Relaxed structures: R-3m PtCoO2(01-12) on Cmce BaB2Se6(001)

5 cells of PtCoO2(01-12) on 2 of BaB2Se6(001), with [20-2-1] along [1-10]; the film is strained by +3.8% and −3.5% in the plane and +0.0% along its normal. The learned potential PET-MAD placed the film on the substrate, for up to three pairs of terminations. DFT then relaxed up to 6 Å on each side of the interface, with the rest of the substrate held and the rest of the film rigid, and the same atoms of each slab alone.

The interface (16 B, 8 Ba, 25 Co, 50 O, 25 Pt and 48 Se atoms), relaxed in r2SCAN+rVV10:
172
Lattice="6.8294 0 0 -1.8457 12.7171 0 0 0 44.8" pbc="T T F"
Se 4.135 3.942 7.211
Se -0.202 10.3 7.211
Se 3.715 0.757 7.576
Se 0.425 3.172 7.57
Se -0.623 7.116 7.576
Se 2.917 9.531 7.57
B 3.567 2.515 8.579
B 5.671 3.95 8.578
B -0.77 8.874 8.579
B 1.333 10.308 8.578
Ba 6.807 0.021 8.945
Ba 2.469 6.38 8.945
Se 1.799 2.913 9.499
Se 5.94 5.74 9.503
Se 4.29 9.272 9.499
Se 1.602 12.098 9.503
Se 4.979 2.708 10.106
Se 0.642 9.066 10.106
Se 2.931 5.715 12.337
Se -1.407 12.073 12.337
Se 1.148 2.506 12.801
Se -0.26 6.204 12.801
Se 3.64 8.864 12.801
Se 2.232 12.562 12.801
B 1.059 0.723 13.776
Ba 4.661 3.179 13.776
B 1.433 5.636 13.776
B 3.551 7.081 13.776
Ba 0.323 9.538 13.776
B 3.925 11.995 13.776
Se 2.752 0.155 14.75
Se 1.344 3.853 14.75
Se 5.244 6.513 14.75
Se 3.836 10.211 14.75
Se 6.39 0.644 15.214
Se 2.053 7.002 15.214
Se 4.221 3.823 17.486
Se -0.116 10.182 17.486
Se 3.512 0.673 17.951
Se 0.583 3.334 17.951
Se -0.825 7.032 17.951
Se 3.075 9.693 17.951
Ba 0 0 18.925
B 3.602 2.457 18.925
B 5.72 3.902 18.925
Ba 2.492 6.359 18.925
B -0.736 8.815 18.925
B 1.382 10.26 18.925
Se 1.909 3.025 19.899
Se 5.809 5.685 19.899
Se 4.4 9.383 19.899
Se 1.471 12.044 19.899
Se 5.1 2.535 20.363
Se 0.762 8.894 20.363
Se 2.982 5.782 22.746
Se -1.282 11.944 22.846
Se 1.128 2.556 22.993
Se 4.315 0.074 23.069
Se -0.194 6.57 23.078
Se 3.46 8.946 23.45
B 1.193 0.807 24.025
B 1.361 5.695 24.008
B 3.99 12.103 24.18
B 3.587 7.083 24.255
Ba 4.308 3.354 24.657
Se 0.912 3.901 24.943
Se 2.946 0.378 24.971
Ba -0.044 9.7 24.982
Se 5.372 6.586 25.09
Se 3.457 10.487 25.354
Se 6.558 0.868 25.505
Se 2.062 6.795 25.645
O 3.338 3.896 27.247
O 2.296 1.352 27.328
O -0.523 11.454 27.251
O 4.351 6.453 27.422
O 5.346 8.933 27.357
Co 0.696 0.484 27.72
Co 1.756 3.055 27.777
Co 2.736 5.64 27.759
Co 4.723 10.641 27.776
Pt 4.049 0.549 27.883
Pt 5.089 3.098 27.856
Pt -0.741 5.625 27.927
Co 3.777 8.123 27.887
Pt 0.271 8.169 27.94
Pt 1.244 10.708 27.882
O 0.076 2.245 28.268
O 1.09 4.806 28.27
O 3.067 9.869 28.322
O 4.038 12.4 28.275
O 2.093 7.347 28.368
O 1.133 0.346 29.602
O 2.131 2.895 29.609
O 3.137 5.423 29.633
O 5.125 10.534 29.627
O 4.138 7.987 29.696
Co 0.512 2.072 30.108
Co 1.514 4.618 30.115
Co 3.503 9.72 30.146
Co 4.495 12.255 30.111
Pt 3.917 2.086 30.161
Pt 4.915 4.617 30.185
Pt -0.907 7.169 30.204
Co 2.517 7.156 30.163
Pt 0.08 9.728 30.186
Pt 1.066 12.266 30.174
O 5.716 1.266 30.651
O -0.112 3.802 30.655
O 0.889 6.345 30.665
O 1.882 8.898 30.67
O 2.871 11.445 30.659
O 0.96 1.904 31.967
O 1.957 4.446 31.971
O 2.955 6.99 31.995
O 3.951 9.539 31.986
O 4.947 12.08 31.969
Pt 2.752 1.089 32.486
Co 6.168 1.089 32.489
Co 0.335 3.632 32.489
Pt 3.749 3.632 32.486
Co 1.332 6.176 32.489
Pt 4.746 6.176 32.486
Pt -1.087 8.719 32.486
Co 2.328 8.719 32.489
Pt -0.09 11.263 32.486
Co 3.325 11.262 32.489
O 4.553 0.268 33.001
O 5.55 2.811 33.001
O -0.283 5.355 33.001
O 0.714 7.898 33.001
O 1.711 10.442 33.001
O 6.615 0.913 34.31
O 0.783 3.456 34.31
O 1.779 6 34.31
O 2.776 8.543 34.31
O 3.773 11.087 34.31
Pt 1.582 0.092 34.783
Co 5.004 0.09 34.839
Pt 2.579 2.635 34.783
Co 6.001 2.633 34.839
Co 0.168 5.176 34.839
Pt 3.576 5.178 34.783
Co 1.165 7.72 34.839
Pt 4.572 7.722 34.783
Pt -1.26 10.265 34.783
Co 2.161 10.263 34.839
O 4.382 1.812 35.319
O 5.379 4.355 35.319
O -0.454 6.899 35.319
O 0.543 9.442 35.319
O 1.54 11.986 35.319
O 6.42 2.467 36.707
O 0.588 5.01 36.707
O 1.585 7.553 36.707
O 2.581 10.097 36.707
O 3.578 12.64 36.707
Pt 1.42 1.628 37.09
Co 4.711 1.687 37.127
Pt 2.417 4.172 37.09
Co 5.708 4.231 37.127
Pt 3.414 6.715 37.09
Co -0.125 6.774 37.127
Co 0.872 9.318 37.127
Pt 4.41 9.258 37.09
Pt -1.422 11.802 37.09
Co 1.869 11.861 37.127
O 3.162 0.838 37.61
O 4.159 3.382 37.61
O 5.156 5.925 37.61
O -0.677 8.469 37.61
O 0.32 11.012 37.61

The strained slab of R-3m PtCoO2(01-12) alone (25 Co, 50 O and 25 Pt atoms), relaxed in r2SCAN+rVV10:
100
Lattice="6.8294 0 0 -1.8457 12.7171 0 0 0 24" pbc="T T F"
O 2.352 1.323 6.868
O 3.349 3.866 6.868
O 4.346 6.409 6.869
O 5.343 8.953 6.868
O -0.49 11.496 6.869
Co 0.812 0.471 7.358
Pt 4.099 0.54 7.389
Co 1.809 3.014 7.358
Pt 5.096 3.083 7.389
Pt -0.737 5.627 7.389
Co 2.806 5.558 7.358
Co 3.803 8.101 7.358
Pt 0.26 8.17 7.389
Co 4.799 10.645 7.358
Pt 1.257 10.714 7.389
O 0.104 2.235 7.792
O 1.101 4.778 7.792
O 2.098 7.322 7.792
O 3.094 9.865 7.792
O 4.091 12.409 7.792
O 1.148 0.345 9.174
O 2.145 2.888 9.174
O 3.142 5.432 9.174
O 4.138 7.975 9.174
O 5.135 10.519 9.174
Co 0.518 2.074 9.642
Co 1.514 4.618 9.642
Co 2.511 7.161 9.642
Co 3.508 9.704 9.642
Co 4.505 12.248 9.642
Pt 3.934 2.077 9.69
Pt 4.931 4.62 9.689
Pt -0.902 7.164 9.689
Pt 0.095 9.707 9.689
Pt 1.092 12.25 9.69
O 5.726 1.259 10.17
O -0.107 3.803 10.17
O 0.89 6.346 10.17
O 1.887 8.889 10.17
O 2.884 11.433 10.17
O 0.965 1.902 11.491
O 1.962 4.445 11.491
O 2.958 6.988 11.491
O 3.955 9.532 11.491
O 4.952 12.075 11.491
Pt 2.758 1.085 11.998
Co 6.173 1.085 12.001
Co 0.34 3.628 12.001
Pt 3.755 3.628 11.998
Co 1.337 6.172 12.001
Pt 4.751 6.172 11.998
Pt -1.081 8.715 11.998
Co 2.334 8.715 12.001
Pt -0.084 11.259 11.998
Co 3.331 11.259 12.001
O 4.559 0.264 12.514
O 5.555 2.807 12.514
O -0.277 5.351 12.514
O 0.719 7.894 12.514
O 1.716 10.438 12.514
O 6.621 0.909 13.823
O 0.788 3.452 13.823
O 1.785 5.996 13.823
O 2.782 8.539 13.823
O 3.778 11.083 13.823
Pt 1.588 0.088 14.295
Pt 2.584 2.631 14.295
Pt 3.581 5.174 14.295
Pt 4.578 7.718 14.295
Pt -1.255 10.261 14.295
Co 5.009 0.086 14.351
Co 6.006 2.629 14.351
Co 0.173 5.173 14.351
Co 1.17 7.716 14.351
Co 2.167 10.259 14.351
O 4.388 1.808 14.832
O 5.385 4.351 14.832
O -0.448 6.895 14.832
O 0.549 9.438 14.832
O 1.545 11.982 14.832
O 6.426 2.463 16.22
O 0.593 5.006 16.22
O 1.59 7.55 16.22
O 2.587 10.093 16.22
O 3.583 12.636 16.22
Pt 1.426 1.624 16.602
Co 4.717 1.683 16.639
Pt 2.422 4.168 16.602
Co 5.713 4.227 16.639
Pt 3.419 6.711 16.602
Co -0.119 6.77 16.639
Co 0.878 9.314 16.639
Pt 4.416 9.255 16.602
Pt -1.417 11.798 16.602
Co 1.874 11.857 16.639
O 3.168 0.835 17.123
O 4.165 3.378 17.123
O 5.161 5.921 17.123
O -0.671 8.465 17.123
O 0.325 11.008 17.123
